Relaxed structures from a DFT study of the reaction BH3 → BH2* + H* (dissociative adsorption) on bare Mo(110)

They can include metastable forms and reference structures, such as a clean host or a free molecule. Learned potentials proposed many of the starting structures, and made any amorphous part.

A slab (BH3Mo64), relaxed in r2SCAN+rVV10 with the first 32 atoms held:
68
Lattice="10.8912 0 0 -3.6304 10.2683 0 0 0 25" pbc="T T F"
Mo 0.908 1.284 6
Mo 3.63 1.284 6
Mo 6.353 1.284 6
Mo 9.076 1.284 6
Mo 0 3.851 6
Mo 2.723 3.851 6
Mo 5.446 3.851 6
Mo 8.168 3.851 6
Mo -0.908 6.418 6
Mo 1.815 6.418 6
Mo 4.538 6.418 6
Mo 7.261 6.418 6
Mo -1.815 8.985 6
Mo 0.908 8.985 6
Mo 3.63 8.985 6
Mo 6.353 8.985 6
Mo 0 0 8.223
Mo 2.723 0 8.223
Mo 5.446 0 8.223
Mo 8.168 0 8.223
Mo -0.908 2.567 8.223
Mo 1.815 2.567 8.223
Mo 4.538 2.567 8.223
Mo 7.261 2.567 8.223
Mo -1.815 5.134 8.223
Mo 0.908 5.134 8.223
Mo 3.63 5.134 8.223
Mo 6.353 5.134 8.223
Mo -2.723 7.701 8.223
Mo 0 7.701 8.223
Mo 2.723 7.701 8.223
Mo 5.446 7.701 8.223
Mo 9.076 1.286 10.448
Mo 0.001 3.85 10.449
Mo 5.462 3.858 10.436
Mo 1.813 6.416 10.448
Mo -1.817 8.967 10.437
Mo 3.631 8.984 10.45
Mo 0.914 1.271 10.462
Mo 3.623 1.289 10.458
Mo 6.349 1.288 10.464
Mo 2.737 3.848 10.462
Mo 8.17 3.85 10.454
Mo -0.907 6.417 10.454
Mo 4.536 6.416 10.463
Mo 7.261 6.417 10.463
Mo 0.902 8.987 10.464
Mo 6.354 8.987 10.463
Mo 10.88 -0.001 12.577
Mo 1.743 2.618 12.642
Mo 4.558 2.553 12.633
Mo 7.27 2.563 12.589
Mo 9.969 2.567 12.592
Mo -1.815 5.134 12.584
Mo 0.902 5.148 12.592
Mo 3.628 5.144 12.577
Mo 6.354 5.128 12.585
Mo -2.717 7.703 12.585
Mo 0.007 7.694 12.589
Mo 2.725 7.703 12.592
Mo 5.453 7.696 12.59
Mo 1.872 10.228 12.584
Mo -0.888 10.255 12.633
Mo 4.537 10.265 12.592
B 3.13 1.638 14.18
H 2.122 2.35 14.538
H 2.982 0.456 14.6
H 4.195 2.172 14.6

A slab (BH3Mo64), relaxed in r2SCAN+rVV10 with the first 32 atoms held:
68
Lattice="10.8912 0 0 -3.6304 10.2683 0 0 0 25" pbc="T T F"
Mo 0.908 1.284 6
Mo 3.63 1.284 6
Mo 6.353 1.284 6
Mo 9.076 1.284 6
Mo 0 3.851 6
Mo 2.723 3.851 6
Mo 5.446 3.851 6
Mo 8.168 3.851 6
Mo -0.908 6.418 6
Mo 1.815 6.418 6
Mo 4.538 6.418 6
Mo 7.261 6.418 6
Mo -1.815 8.985 6
Mo 0.908 8.985 6
Mo 3.63 8.985 6
Mo 6.353 8.985 6
Mo 0 0 8.223
Mo 2.723 0 8.223
Mo 5.446 0 8.223
Mo 8.168 0 8.223
Mo -0.908 2.567 8.223
Mo 1.815 2.567 8.223
Mo 4.538 2.567 8.223
Mo 7.261 2.567 8.223
Mo -1.815 5.134 8.223
Mo 0.908 5.134 8.223
Mo 3.63 5.134 8.223
Mo 6.353 5.134 8.223
Mo -2.723 7.701 8.223
Mo 0 7.701 8.223
Mo 2.723 7.701 8.223
Mo 5.446 7.701 8.223
Mo 3.628 1.266 10.437
Mo 9.078 1.282 10.45
Mo 0 3.853 10.448
Mo 1.816 6.417 10.449
Mo 7.277 6.426 10.437
Mo 3.628 8.984 10.448
Mo 0.909 1.286 10.463
Mo 6.347 1.286 10.463
Mo 2.729 3.838 10.463
Mo 5.438 3.856 10.458
Mo 8.164 3.855 10.463
Mo -0.907 6.417 10.453
Mo 4.552 6.416 10.463
Mo -1.815 8.985 10.462
Mo 0.908 8.984 10.453
Mo 6.351 8.983 10.463
Mo 2.729 0.001 12.585
Mo 8.17 0.002 12.592
Mo 7.317 2.527 12.583
Mo 1.804 2.567 12.577
Mo 4.557 2.553 12.632
Mo 9.982 2.564 12.592
Mo -1.806 5.13 12.588
Mo 0.893 5.135 12.592
Mo 6.373 5.121 12.633
Mo 3.559 5.185 12.642
Mo 0 7.701 12.584
Mo 2.717 7.715 12.592
Mo 5.442 7.712 12.577
Mo 8.169 7.695 12.585
Mo -3.623 10.263 12.59
Mo 1.822 10.261 12.588
B 4.946 4.204 14.18
H 3.94 4.916 14.539
H 4.801 3.021 14.599
H 6.011 4.737 14.599

A slab (BH3Mo64), relaxed in r2SCAN+rVV10 with the first 32 atoms held:
68
Lattice="10.8912 0 0 -3.6304 10.2683 0 0 0 25" pbc="T T F"
Mo 0.908 1.284 6
Mo 3.63 1.284 6
Mo 6.353 1.284 6
Mo 9.076 1.284 6
Mo 0 3.851 6
Mo 2.723 3.851 6
Mo 5.446 3.851 6
Mo 8.168 3.851 6
Mo -0.908 6.418 6
Mo 1.815 6.418 6
Mo 4.538 6.418 6
Mo 7.261 6.418 6
Mo -1.815 8.985 6
Mo 0.908 8.985 6
Mo 3.63 8.985 6
Mo 6.353 8.985 6
Mo 0 0 8.223
Mo 2.723 0 8.223
Mo 5.446 0 8.223
Mo 8.168 0 8.223
Mo -0.908 2.567 8.223
Mo 1.815 2.567 8.223
Mo 4.538 2.567 8.223
Mo 7.261 2.567 8.223
Mo -1.815 5.134 8.223
Mo 0.908 5.134 8.223
Mo 3.63 5.134 8.223
Mo 6.353 5.134 8.223
Mo -2.723 7.701 8.223
Mo 0 7.701 8.223
Mo 2.723 7.701 8.223
Mo 5.446 7.701 8.223
Mo 3.617 1.264 10.426
Mo -0.002 3.852 10.45
Mo 5.446 3.851 10.449
Mo 7.275 6.438 10.429
Mo 0.902 1.287 10.457
Mo 6.348 1.288 10.463
Mo 9.066 1.293 10.46
Mo 2.729 3.847 10.463
Mo 8.166 3.858 10.463
Mo -0.902 6.42 10.458
Mo 1.827 6.412 10.46
Mo 4.546 6.418 10.463
Mo -1.812 8.989 10.457
Mo 0.913 8.981 10.457
Mo 3.633 8.983 10.45
Mo 6.353 8.991 10.458
Mo 0.002 0.003 12.587
Mo 8.154 0.003 12.584
Mo 4.515 2.534 12.624
Mo 1.807 2.568 12.572
Mo 9.952 2.58 12.587
Mo -1.794 5.138 12.592
Mo 0.916 5.121 12.584
Mo 6.399 5.198 12.585
Mo 0.002 7.704 12.586
Mo 2.746 7.676 12.587
Mo 5.442 7.722 12.592
Mo 8.166 7.698 12.582
Mo -0.914 10.259 12.577
Mo 1.819 10.26 12.572
Mo 7.261 2.581 12.651
Mo 3.644 5.139 12.65
H 5.748 2.525 14.165
H 4.096 3.693 14.164
B 5.451 3.857 14.177
H 5.757 4.291 15.25

A slab (BH3Mo64), relaxed in r2SCAN+rVV10 with the first 32 atoms held:
68
Lattice="10.8912 0 0 -3.6304 10.2683 0 0 0 25" pbc="T T F"
Mo 0.908 1.284 6
Mo 3.63 1.284 6
Mo 6.353 1.284 6
Mo 9.076 1.284 6
Mo 0 3.851 6
Mo 2.723 3.851 6
Mo 5.446 3.851 6
Mo 8.168 3.851 6
Mo -0.908 6.418 6
Mo 1.815 6.418 6
Mo 4.538 6.418 6
Mo 7.261 6.418 6
Mo -1.815 8.985 6
Mo 0.908 8.985 6
Mo 3.63 8.985 6
Mo 6.353 8.985 6
Mo 0 0 8.223
Mo 2.723 0 8.223
Mo 5.446 0 8.223
Mo 8.168 0 8.223
Mo -0.908 2.567 8.223
Mo 1.815 2.567 8.223
Mo 4.538 2.567 8.223
Mo 7.261 2.567 8.223
Mo -1.815 5.134 8.223
Mo 0.908 5.134 8.223
Mo 3.63 5.134 8.223
Mo 6.353 5.134 8.223
Mo -2.723 7.701 8.223
Mo 0 7.701 8.223
Mo 2.723 7.701 8.223
Mo 5.446 7.701 8.223
Mo 3.615 1.276 10.437
Mo 9.075 1.283 10.448
Mo 0 3.848 10.448
Mo 7.263 6.436 10.437
Mo 3.633 8.986 10.449
Mo 0.906 1.284 10.452
Mo 6.339 1.285 10.461
Mo 2.727 3.846 10.462
Mo 5.453 3.845 10.457
Mo 8.162 3.863 10.461
Mo -0.909 6.415 10.462
Mo 1.814 6.419 10.451
Mo 4.544 6.415 10.463
Mo -1.815 8.986 10.463
Mo 0.909 8.986 10.462
Mo 6.352 8.985 10.453
Mo 0.001 0 12.583
Mo 2.723 0.005 12.585
Mo 7.332 2.517 12.64
Mo -0.894 2.567 12.592
Mo 1.807 2.573 12.586
Mo 4.518 2.581 12.633
Mo -1.805 5.135 12.576
Mo 0.91 5.137 12.592
Mo 6.332 5.148 12.632
Mo 3.573 5.175 12.583
Mo -0.006 7.707 12.589
Mo 2.72 7.7 12.593
Mo 5.439 7.708 12.587
Mo 8.162 7.699 12.585
Mo 1.818 10.258 12.575
Mo 4.544 10.255 12.592
B 5.947 3.498 14.179
H 6.952 2.784 14.537
H 4.881 2.964 14.598
H 6.092 4.681 14.599

A slab (BH3Mo64), relaxed in r2SCAN+rVV10 with the first 32 atoms held:
68
Lattice="10.8912 0 0 -3.6304 10.2683 0 0 0 25" pbc="T T F"
Mo 0.908 1.284 6
Mo 3.63 1.284 6
Mo 6.353 1.284 6
Mo 9.076 1.284 6
Mo 0 3.851 6
Mo 2.723 3.851 6
Mo 5.446 3.851 6
Mo 8.168 3.851 6
Mo -0.908 6.418 6
Mo 1.815 6.418 6
Mo 4.538 6.418 6
Mo 7.261 6.418 6
Mo -1.815 8.985 6
Mo 0.908 8.985 6
Mo 3.63 8.985 6
Mo 6.353 8.985 6
Mo 0 0 8.223
Mo 2.723 0 8.223
Mo 5.446 0 8.223
Mo 8.168 0 8.223
Mo -0.908 2.567 8.223
Mo 1.815 2.567 8.223
Mo 4.538 2.567 8.223
Mo 7.261 2.567 8.223
Mo -1.815 5.134 8.223
Mo 0.908 5.134 8.223
Mo 3.63 5.134 8.223
Mo 6.353 5.134 8.223
Mo -2.723 7.701 8.223
Mo 0 7.701 8.223
Mo 2.723 7.701 8.223
Mo 5.446 7.701 8.223
Mo 0.908 1.282 10.449
Mo 6.353 1.283 10.444
Mo 8.178 3.861 10.445
Mo 0.899 8.974 10.444
Mo 3.636 1.273 10.458
Mo 9.073 1.286 10.462
Mo 5.454 3.846 10.466
Mo 0.004 3.85 10.459
Mo 2.725 3.85 10.454
Mo -0.907 6.418 10.463
Mo 1.814 6.417 10.454
Mo 4.536 6.418 10.451
Mo 7.266 6.421 10.455
Mo -1.82 8.986 10.461
Mo 3.623 8.987 10.461
Mo 6.351 8.986 10.452
Mo 2.71 0.011 12.577
Mo 10.881 0.001 12.589
Mo -0.881 2.561 12.581
Mo 1.826 2.57 12.584
Mo 4.547 2.556 12.631
Mo 7.306 2.568 12.649
Mo 0.912 5.132 12.59
Mo 3.621 5.135 12.598
Mo 6.365 5.136 12.596
Mo 9.074 5.135 12.592
Mo -0.005 7.698 12.586
Mo 2.733 7.68 12.579
Mo 5.427 7.716 12.582
Mo 8.166 7.692 12.585
Mo 4.549 10.257 12.606
Mo 1.803 10.254 12.651
H 4.904 4.251 13.706
B 6.358 1.284 14.081
H 5.738 0.39 14.681
H 7.004 2.155 14.688

A slab (BH3Mo64), relaxed in r2SCAN+rVV10 with the first 32 atoms held:
68
Lattice="10.8912 0 0 -3.6304 10.2683 0 0 0 25" pbc="T T F"
Mo 0.908 1.284 6
Mo 3.63 1.284 6
Mo 6.353 1.284 6
Mo 9.076 1.284 6
Mo 0 3.851 6
Mo 2.723 3.851 6
Mo 5.446 3.851 6
Mo 8.168 3.851 6
Mo -0.908 6.418 6
Mo 1.815 6.418 6
Mo 4.538 6.418 6
Mo 7.261 6.418 6
Mo -1.815 8.985 6
Mo 0.908 8.985 6
Mo 3.63 8.985 6
Mo 6.353 8.985 6
Mo 0 0 8.223
Mo 2.723 0 8.223
Mo 5.446 0 8.223
Mo 8.168 0 8.223
Mo -0.908 2.567 8.223
Mo 1.815 2.567 8.223
Mo 4.538 2.567 8.223
Mo 7.261 2.567 8.223
Mo -1.815 5.134 8.223
Mo 0.908 5.134 8.223
Mo 3.63 5.134 8.223
Mo 6.353 5.134 8.223
Mo -2.723 7.701 8.223
Mo 0 7.701 8.223
Mo 2.723 7.701 8.223
Mo 5.446 7.701 8.223
Mo 3.626 1.274 10.448
Mo 9.074 1.286 10.449
Mo 5.446 3.847 10.447
Mo -0.005 3.854 10.441
Mo 7.268 6.432 10.439
Mo 3.632 8.984 10.447
Mo 0.904 1.286 10.462
Mo 6.349 1.286 10.465
Mo 2.725 3.847 10.466
Mo 8.162 3.857 10.462
Mo -0.903 6.417 10.458
Mo 1.819 6.414 10.453
Mo 4.544 6.413 10.463
Mo -1.813 8.978 10.456
Mo 0.911 8.981 10.46
Mo 6.351 8.988 10.458
Mo 8.169 0.008 12.591
Mo 10.879 0.008 12.587
Mo 1.77 2.576 12.584
Mo 7.265 2.561 12.602
Mo 9.969 2.571 12.586
Mo -1.794 5.136 12.575
Mo 0.921 5.129 12.589
Mo 3.621 5.135 12.61
Mo 6.37 5.157 12.644
Mo -2.708 7.716 12.578
Mo 0.005 7.711 12.594
Mo 2.738 7.683 12.589
Mo 5.439 7.716 12.582
Mo -0.898 10.245 12.61
Mo 1.853 10.239 12.575
Mo 4.53 2.546 12.688
H 3.028 1.623 13.685
B 5.488 3.862 14.088
H 4.962 2.942 14.724
H 6.095 4.784 14.663

A slab (BH3Mo64), relaxed in r2SCAN+rVV10 with the first 32 atoms held:
68
Lattice="10.8912 0 0 -3.6304 10.2683 0 0 0 25" pbc="T T F"
Mo 0.908 1.284 6
Mo 3.63 1.284 6
Mo 6.353 1.284 6
Mo 9.076 1.284 6
Mo 0 3.851 6
Mo 2.723 3.851 6
Mo 5.446 3.851 6
Mo 8.168 3.851 6
Mo -0.908 6.418 6
Mo 1.815 6.418 6
Mo 4.538 6.418 6
Mo 7.261 6.418 6
Mo -1.815 8.985 6
Mo 0.908 8.985 6
Mo 3.63 8.985 6
Mo 6.353 8.985 6
Mo 0 0 8.223
Mo 2.723 0 8.223
Mo 5.446 0 8.223
Mo 8.168 0 8.223
Mo -0.908 2.567 8.223
Mo 1.815 2.567 8.223
Mo 4.538 2.567 8.223
Mo 7.261 2.567 8.223
Mo -1.815 5.134 8.223
Mo 0.908 5.134 8.223
Mo 3.63 5.134 8.223
Mo 6.353 5.134 8.223
Mo -2.723 7.701 8.223
Mo 0 7.701 8.223
Mo 2.723 7.701 8.223
Mo 5.446 7.701 8.223
Mo 8.168 3.85 10.447
Mo -0.906 6.413 10.447
Mo 4.548 6.431 10.436
Mo -1.816 8.97 10.442
Mo 0.908 8.982 10.446
Mo 0.907 1.275 10.458
Mo 3.625 1.289 10.466
Mo 6.349 1.286 10.456
Mo 9.075 1.284 10.461
Mo 0.004 3.844 10.463
Mo 2.72 3.845 10.453
Mo 5.444 3.857 10.458
Mo 1.821 6.414 10.46
Mo 7.262 6.414 10.457
Mo 3.626 8.989 10.458
Mo 6.354 8.987 10.46
Mo 10.878 0 12.592
Mo 4.55 2.564 12.635
Mo 7.237 2.569 12.588
Mo 9.969 2.57 12.576
Mo -1.805 5.131 12.586
Mo 0.897 5.144 12.598
Mo 6.369 5.124 12.577
Mo 3.641 5.169 12.643
Mo -2.714 7.706 12.578
Mo 0.009 7.696 12.586
Mo 2.719 7.718 12.579
Mo 5.457 7.702 12.584
Mo -0.899 10.222 12.588
Mo 1.84 10.259 12.586
Mo 4.547 10.265 12.595
Mo 1.8 2.545 12.683
H 3.183 1.489 13.637
B 2.633 3.987 14.1
H 3.403 4.81 14.637
H 1.961 3.232 14.799

A slab (BH3Mo64), relaxed in r2SCAN+rVV10 with the first 32 atoms held:
68
Lattice="10.8912 0 0 -3.6304 10.2683 0 0 0 25" pbc="T T F"
Mo 0.908 1.284 6
Mo 3.63 1.284 6
Mo 6.353 1.284 6
Mo 9.076 1.284 6
Mo 0 3.851 6
Mo 2.723 3.851 6
Mo 5.446 3.851 6
Mo 8.168 3.851 6
Mo -0.908 6.418 6
Mo 1.815 6.418 6
Mo 4.538 6.418 6
Mo 7.261 6.418 6
Mo -1.815 8.985 6
Mo 0.908 8.985 6
Mo 3.63 8.985 6
Mo 6.353 8.985 6
Mo 0 0 8.223
Mo 2.723 0 8.223
Mo 5.446 0 8.223
Mo 8.168 0 8.223
Mo -0.908 2.567 8.223
Mo 1.815 2.567 8.223
Mo 4.538 2.567 8.223
Mo 7.261 2.567 8.223
Mo -1.815 5.134 8.223
Mo 0.908 5.134 8.223
Mo 3.63 5.134 8.223
Mo 6.353 5.134 8.223
Mo -2.723 7.701 8.223
Mo 0 7.701 8.223
Mo 2.723 7.701 8.223
Mo 5.446 7.701 8.223
Mo 3.632 1.282 10.442
Mo 9.069 1.283 10.442
Mo 5.453 3.86 10.44
Mo 1.813 6.425 10.443
Mo -1.822 8.975 10.441
Mo 0.915 1.278 10.465
Mo 6.348 1.289 10.463
Mo 0.004 3.848 10.455
Mo 2.73 3.844 10.464
Mo 8.17 3.849 10.459
Mo -0.905 6.416 10.46
Mo 4.536 6.42 10.459
Mo 7.261 6.417 10.46
Mo 0.901 8.988 10.462
Mo 3.628 8.987 10.454
Mo 6.35 8.986 10.459
Mo 8.158 0.014 12.579
Mo -0.901 2.572 12.608
Mo 1.828 2.557 12.622
Mo 7.286 2.572 12.58
Mo 0.906 5.125 12.608
Mo 3.627 5.146 12.574
Mo 6.351 5.142 12.59
Mo 9.046 5.156 12.585
Mo 0.004 7.676 12.58
Mo 2.708 7.709 12.58
Mo 5.443 7.702 12.589
Mo 8.159 7.7 12.59
Mo 1.825 10.261 12.603
Mo 7.249 10.266 12.574
Mo 4.55 2.589 12.653
Mo -0.925 10.249 12.652
H 0.536 3.473 13.723
B 3.636 1.278 14.078
H 3.046 0.365 14.681
H 4.278 2.155 14.683
